Relaxed structures: P42/mnm RuO2(110) on P6422 TaSi2(0001)

6 cells of RuO2(110) on 6 of TaSi2(0001), with [001] along [11-20]; the film is strained by +3.9% and −3.6% in the plane and −0.4% along its normal. The learned potential PET-MAD placed the film on the substrate, for up to three pairs of terminations. DFT then relaxed up to 6 Å on each side of the interface, with the rest of the substrate held and the rest of the film rigid, and the same atoms of each slab alone.

The interface (96 O, 48 Ru, 72 Si and 36 Ta atoms), relaxed in r2SCAN+rVV10:
252
Lattice="-9.5344 0 0 2.3836 -12.3856 0 0 0 38.4" pbc="T T F"
Si -3.544 -11.658 7.118
Si 1.224 -11.658 7.118
Si -3.612 -8.982 7.119
Si 1.156 -8.982 7.119
Si -5.927 -7.529 7.118
Si -1.16 -7.529 7.118
Si -5.995 -4.854 7.119
Si -1.228 -4.854 7.119
Si -8.311 -3.4 7.118
Si -3.544 -3.4 7.118
Si -8.379 -0.725 7.119
Si -3.612 -0.725 7.119
Ta -5.958 -10.321 7.226
Ta -1.191 -10.321 7.226
Ta -8.341 -6.193 7.226
Ta -3.574 -6.193 7.226
Ta -5.958 -2.064 7.226
Ta -1.191 -2.064 7.226
Si -7.152 -11.078 9.322
Si -2.385 -11.078 9.322
Si -4.764 -9.568 9.322
Si 0.003 -9.568 9.322
Ta -7.152 -8.257 9.319
Ta -2.385 -8.257 9.319
Si -4.768 -6.95 9.322
Si -0.001 -6.95 9.322
Si -7.148 -5.439 9.322
Si -2.38 -5.439 9.322
Ta -4.768 -4.128 9.319
Ta -0.001 -4.128 9.319
Si -7.152 -2.821 9.322
Si -2.385 -2.821 9.322
Si -4.764 -1.311 9.322
Si 0.003 -1.311 9.322
Ta -7.152 0 9.319
Ta -2.385 0 9.319
Si -6.011 -11.72 11.489
Si -1.244 -11.72 11.489
Ta -3.576 -10.321 11.486
Ta 1.192 -10.321 11.486
Si -5.908 -8.919 11.488
Si -1.141 -8.919 11.488
Si -3.627 -7.592 11.489
Si 1.14 -7.592 11.489
Ta -5.959 -6.193 11.486
Ta -1.192 -6.193 11.486
Si -8.292 -4.791 11.488
Si -3.525 -4.791 11.488
Si -6.011 -3.463 11.489
Si -1.244 -3.463 11.489
Ta -8.343 -2.064 11.486
Ta -3.576 -2.064 11.486
Si -5.908 -0.662 11.488
Si -1.141 -0.662 11.488
Ta 1.191 -6.192 13.637
Si -1.279 -4.789 13.65
Si -3.516 -11.726 13.674
Si 1.254 -11.742 13.671
Ta -5.96 -10.312 13.682
Ta -1.185 -10.317 13.694
Si -3.623 -8.912 13.711
Si 1.127 -8.908 13.66
Si -5.881 -7.605 13.659
Si -1.182 -7.619 13.672
Ta -3.583 -6.195 13.68
Si -5.98 -4.774 13.666
Si -8.277 -3.47 13.66
Si -3.533 -3.467 13.698
Ta -5.968 -2.066 13.682
Ta -1.184 -2.066 13.689
Si -8.395 -0.639 13.669
Si -3.627 -0.649 13.674
Ta -7.122 -8.273 15.806
Si -0.014 -6.944 15.756
Si -7.133 -5.451 15.774
Ta -0.043 -4.132 15.787
Si -4.75 -1.301 15.829
Ta -4.771 -12.366 15.888
Si -7.21 -11.075 15.876
Si -2.418 -11.058 15.865
Si -4.76 -9.565 15.944
Si 0.028 -9.568 15.915
Si -4.758 -6.938 15.886
Si -2.432 -5.454 15.87
Si -7.166 -2.832 15.904
Si -2.396 -2.833 15.884
Si 0.082 -1.322 15.893
Ta -2.377 -0.017 15.878
Ta -2.396 -8.24 15.998
Ta -4.786 -4.128 15.96
Si -8.3 -4.839 17.822
Si -5.89 -11.312 17.922
Si 1.149 -7.548 17.86
Ta -1.05 -6.128 17.947
Si -1.155 -1.002 17.935
Si -1.206 -11.64 18.02
Ta -6.083 -6.191 17.999
Ta -3.583 -2.005 18.016
Si -5.951 -0.802 18.017
Si -1.045 -8.88 18.111
Ta -3.469 -10.375 18.236
Ta 1.185 -10.261 18.228
Si -3.386 -4.596 18.227
Si -1.153 -3.437 18.202
Si -6.006 -3.345 18.186
Ta -8.351 -2.251 18.206
Si -6.126 -8.874 18.267
Si -3.861 -7.773 18.288
O 1.856 -12.346 19.119
O -3.843 -6.13 19.117
O -4.012 -12.287 19.416
O -3.381 -0.17 19.458
O -6.901 -6.1 19.746
O -0.544 -6.12 19.762
O -2.443 -10.446 20.212
O -8.322 -1.797 20.236
O 0.845 -10.436 20.301
Ru -0.751 -9.207 20.478
Ru -6.7 -3.033 20.549
Ru -7.073 -9.161 20.569
Ru -3.956 -9.122 20.56
Ru -3.548 -3.095 20.59
Ru -0.396 -3.072 20.567
Ru -5.741 -12.237 20.718
O -5.542 -10.344 20.679
O -2.307 -8.021 20.727
O 0.867 -8.008 20.708
O -8.334 -4.225 20.695
O -1.936 -1.878 20.689
O -5.103 -1.848 20.695
Ru -2.553 -12.362 20.832
O -2.004 -4.268 20.787
O -5.148 -4.244 20.785
Ru -1.796 -0.002 20.8
O -5.496 -7.958 20.864
Ru -5.344 -6.102 20.942
Ru -2.139 -6.146 20.914
Ru 1.032 -6.112 20.934
O -4.179 -12.28 21.931
O 2.227 -12.292 21.899
O -0.973 -12.298 21.991
O -3.727 -6.133 22.041
O -6.914 -6.097 22.075
O -0.571 -6.128 22.059
O -3.932 -9.256 22.621
O -0.777 -9.258 22.584
O -7.135 -9.239 22.624
O -6.74 -2.994 22.616
O -3.55 -2.986 22.645
O -0.367 -3.011 22.619
Ru -5.539 -9.225 23.831
Ru -2.353 -9.224 23.821
Ru 0.811 -9.221 23.816
Ru -8.317 -3.023 23.825
Ru -5.143 -3.014 23.837
Ru -1.958 -3.016 23.834
Ru -4.166 -12.311 23.89
Ru -0.97 -12.306 23.911
Ru 2.209 -12.313 23.881
O -5.716 -11.122 23.879
O -2.533 -11.12 23.879
O 0.65 -11.121 23.871
O -5.359 -7.32 23.913
O -2.188 -7.324 23.914
O 0.99 -7.319 23.913
Ru -3.744 -6.123 23.943
Ru -0.578 -6.123 23.944
O -8.484 -4.923 23.919
O -5.298 -4.919 23.915
O -2.132 -4.922 23.917
O -8.156 -1.119 23.867
O -4.985 -1.115 23.883
O -1.792 -1.117 23.877
Ru -6.914 -6.12 23.951
O -7.127 -9.215 25.092
O -3.949 -9.215 25.092
O -0.771 -9.215 25.092
O -6.73 -3.022 25.092
O -3.552 -3.022 25.092
O -0.373 -3.022 25.092
O -4.148 -12.312 25.807
O -0.97 -12.312 25.807
O 2.208 -12.312 25.807
O -6.929 -6.119 25.807
O -3.751 -6.119 25.807
O -0.572 -6.119 25.807
Ru -5.737 -12.309 27.011
Ru -2.559 -12.309 27.011
Ru 0.619 -12.309 27.011
O -5.565 -10.396 27.024
O -2.387 -10.396 27.024
O 0.791 -10.396 27.024
Ru -7.126 -9.211 27.037
Ru -3.948 -9.211 27.037
Ru -0.77 -9.211 27.037
O -5.507 -8.028 27.023
O -2.329 -8.028 27.023
O 0.849 -8.028 27.023
Ru -5.34 -6.116 27.011
Ru -2.161 -6.116 27.011
Ru 1.017 -6.116 27.011
O -8.346 -4.203 27.024
O -5.168 -4.203 27.024
O -1.989 -4.203 27.024
Ru -6.729 -3.018 27.037
Ru -3.55 -3.018 27.037
Ru -0.372 -3.018 27.037
O -8.288 -1.835 27.023
O -5.11 -1.835 27.023
O -1.931 -1.835 27.023
O -4.148 -12.314 28.21
O -0.97 -12.314 28.21
O 2.208 -12.314 28.21
O -6.929 -6.121 28.21
O -3.751 -6.121 28.21
O -0.573 -6.121 28.21
O -7.126 -9.213 28.972
O -3.948 -9.213 28.972
O -0.77 -9.213 28.972
O -6.729 -3.02 28.972
O -3.551 -3.02 28.972
O -0.373 -3.02 28.972
Ru -4.145 -12.309 30.08
Ru -0.967 -12.309 30.08
Ru 2.211 -12.309 30.08
Ru -6.926 -6.116 30.08
Ru -3.748 -6.116 30.08
Ru -0.57 -6.116 30.08
O -5.706 -11.144 30.221
O -2.528 -11.144 30.221
O 0.65 -11.144 30.221
O -5.365 -7.278 30.224
O -2.187 -7.278 30.224
O 0.991 -7.278 30.224
O -8.487 -4.952 30.221
O -5.309 -4.952 30.221
O -2.131 -4.952 30.221
O -8.146 -1.086 30.224
O -4.968 -1.086 30.224
O -1.79 -1.086 30.224
Ru -5.54 -9.213 30.255
Ru -2.362 -9.213 30.255
Ru 0.816 -9.213 30.255
Ru -8.321 -3.02 30.255
Ru -5.143 -3.02 30.255
Ru -1.965 -3.02 30.255
O -7.131 -9.217 31.328
O -3.953 -9.217 31.328
O -0.775 -9.217 31.328
O -6.734 -3.024 31.328
O -3.556 -3.024 31.328
O -0.378 -3.024 31.328

The strained slab of P42/mnm RuO2(110) alone (96 O and 48 Ru atoms), relaxed in r2SCAN+rVV10:
144
Lattice="-9.5344 0 0 2.3836 -12.3856 0 0 0 25.6" pbc="T T F"
O -4.168 -12.314 6.932
O -0.989 -12.314 6.933
O 2.189 -12.314 6.933
O -6.948 -6.121 6.932
O -3.77 -6.121 6.933
O -0.592 -6.121 6.933
Ru -5.756 -12.312 7.989
Ru -2.578 -12.312 7.989
Ru 0.6 -12.312 7.989
Ru -5.359 -6.119 7.989
Ru -2.181 -6.119 7.989
Ru 0.997 -6.119 7.989
O -5.588 -10.385 8.06
O -2.41 -10.385 8.06
O 0.768 -10.385 8.06
O -5.526 -8.046 8.062
O -2.348 -8.046 8.062
O 0.83 -8.046 8.062
O -8.369 -4.192 8.06
O -5.191 -4.192 8.06
O -2.013 -4.192 8.06
O -8.307 -1.853 8.062
O -5.129 -1.853 8.062
O -1.951 -1.853 8.062
Ru -7.146 -9.216 8.193
Ru -3.968 -9.216 8.193
Ru -0.79 -9.216 8.193
Ru -6.749 -3.023 8.193
Ru -3.571 -3.023 8.193
Ru -0.393 -3.023 8.193
O -4.168 -12.312 9.29
O -0.99 -12.312 9.29
O 2.189 -12.312 9.29
O -6.949 -6.119 9.29
O -3.77 -6.119 9.29
O -0.592 -6.119 9.29
O -7.147 -9.218 10.051
O -3.968 -9.218 10.051
O -0.79 -9.218 10.051
O -6.749 -3.025 10.051
O -3.571 -3.025 10.051
O -0.393 -3.025 10.051
Ru -4.168 -12.314 11.208
Ru -0.989 -12.314 11.208
Ru 2.189 -12.314 11.208
O -5.725 -11.127 11.218
O -2.547 -11.127 11.218
O 0.631 -11.127 11.218
Ru -5.558 -9.217 11.245
Ru -2.38 -9.217 11.245
Ru 0.799 -9.217 11.245
O -5.39 -7.308 11.218
O -2.212 -7.308 11.218
O 0.966 -7.308 11.218
Ru -6.948 -6.121 11.208
Ru -3.77 -6.121 11.208
Ru -0.592 -6.121 11.208
O -8.506 -4.934 11.218
O -5.328 -4.934 11.218
O -2.15 -4.934 11.218
Ru -8.338 -3.025 11.245
Ru -5.16 -3.025 11.245
Ru -1.982 -3.025 11.245
O -8.171 -1.115 11.218
O -4.993 -1.115 11.218
O -1.815 -1.115 11.218
O -7.147 -9.216 12.443
O -3.969 -9.216 12.443
O -0.79 -9.216 12.443
O -6.749 -3.024 12.443
O -3.571 -3.024 12.443
O -0.393 -3.024 12.443
O -4.167 -12.313 13.158
O -0.989 -12.313 13.158
O 2.189 -12.313 13.158
O -6.948 -6.12 13.158
O -3.77 -6.12 13.158
O -0.592 -6.12 13.158
Ru -5.757 -12.31 14.362
Ru -2.578 -12.31 14.362
Ru 0.6 -12.31 14.362
O -5.585 -10.397 14.375
O -2.406 -10.397 14.375
O 0.772 -10.397 14.375
Ru -7.146 -9.213 14.388
Ru -3.967 -9.213 14.388
Ru -0.789 -9.213 14.388
O -5.527 -8.03 14.375
O -2.348 -8.03 14.375
O 0.83 -8.03 14.375
Ru -5.359 -6.118 14.362
Ru -2.181 -6.118 14.362
Ru 0.997 -6.118 14.362
O -8.365 -4.204 14.375
O -5.187 -4.204 14.375
O -2.009 -4.204 14.375
Ru -6.748 -3.02 14.388
Ru -3.57 -3.02 14.388
Ru -0.392 -3.02 14.388
O -8.307 -1.837 14.375
O -5.129 -1.837 14.375
O -1.951 -1.837 14.375
O -4.168 -12.316 15.561
O -0.99 -12.316 15.561
O 2.189 -12.316 15.561
O -6.949 -6.123 15.561
O -3.77 -6.123 15.561
O -0.592 -6.123 15.561
O -7.146 -9.214 16.323
O -3.968 -9.214 16.323
O -0.79 -9.214 16.323
O -6.749 -3.022 16.323
O -3.57 -3.022 16.323
O -0.392 -3.022 16.323
Ru -4.165 -12.31 17.431
Ru -0.987 -12.31 17.431
Ru 2.191 -12.31 17.431
Ru -6.946 -6.117 17.431
Ru -3.768 -6.117 17.431
Ru -0.59 -6.117 17.431
O -5.726 -11.146 17.572
O -2.548 -11.146 17.572
O 0.63 -11.146 17.572
Ru -5.56 -9.214 17.606
Ru -2.382 -9.214 17.606
Ru 0.796 -9.214 17.606
O -5.385 -7.28 17.575
O -2.207 -7.28 17.575
O 0.971 -7.28 17.575
O -8.507 -4.953 17.572
O -5.329 -4.953 17.572
O -2.151 -4.953 17.572
Ru -8.341 -3.022 17.606
Ru -5.163 -3.022 17.606
Ru -1.985 -3.022 17.606
O -8.166 -1.087 17.575
O -4.988 -1.087 17.575
O -1.81 -1.087 17.575
O -7.151 -9.219 18.679
O -3.973 -9.219 18.679
O -0.795 -9.219 18.679
O -6.754 -3.026 18.679
O -3.576 -3.026 18.679
O -0.397 -3.026 18.679
